Relaxed crystal structures

CsCeAuSe3 (Cmcm), relaxed in r2SCAN+rVV10:
{"group": "Cmcm", "cell": {"a": 4.227, "b": 15.699, "c": 10.799}, "sites": [["Cs", "4c", 0, 0.2539, 0.25], ["Ce", "4a", 0, 0, 0], ["Au", "4c", 0, 0.5426, 0.25], ["Se", "4c", 0, 0.9386, 0.25], ["Se", "8f", 0, 0.378, 0.5431]]}

Cs2Se (Pnma), relaxed in r2SCAN+rVV10:
{"group": "Pnma", "cell": {"a": 8.61, "b": 5.528, "c": 10.777}, "sites": [["Se", "4c", 0.2411, 0.25, 0.1108], ["Cs", "4c", 0.1535, 0.25, 0.4271], ["Cs", "4c", 0.0292, 0.25, 0.8194]]}

CsRbSe (Pnma), relaxed in r2SCAN+rVV10:
{"group": "Pnma", "cell": {"a": 8.699, "b": 5.417, "c": 10.207}, "sites": [["Se", "4c", 0.261, 0.25, 0.107], ["Rb", "4c", 0.1524, 0.25, 0.4239], ["Cs", "4c", 0.0223, 0.25, 0.816]]}

Cs3RbSe2 (Pmc21), relaxed in r2SCAN+rVV10:
{"group": "Pmc2_1", "cell": {"a": 5.475, "b": 10.517, "c": 8.645}, "sites": [["Se", "2a", 0, 0.8662, 0.2545], ["Rb", "2a", 0, 0.1749, 0.1508], ["Cs", "2a", 0, 0.5754, 0.0238], ["Se", "2b", 0.5, 0.6503, 0.751], ["Cs", "2b", 0.5, 0.3259, 0.8431], ["Cs", "2b", 0.5, 0.9398, 0.9752]]}

CsRb3Se2 (Pmc21), relaxed in r2SCAN+rVV10:
{"group": "Pmc2_1", "cell": {"a": 5.332, "b": 10.259, "c": 8.54}, "sites": [["Se", "2a", 0, 0.8557, 0.253], ["Rb", "2a", 0, 0.1758, 0.1526], ["Rb", "2a", 0, 0.571, 0.0231], ["Se", "2b", 0.5, 0.6379, 0.7453], ["Rb", "2b", 0.5, 0.3258, 0.8484], ["Cs", "2b", 0.5, 0.9335, 0.973]]}

CsAuSe (Cmcm), relaxed in r2SCAN+rVV10:
{"group": "Cmcm", "cell": {"a": 7.095, "b": 8.64, "c": 6.82}, "sites": [["Au", "4a", 0, 0, 0], ["Se", "4c", 0, 0.201, 0.25], ["Cs", "4c", 0, 0.6278, 0.25]]}
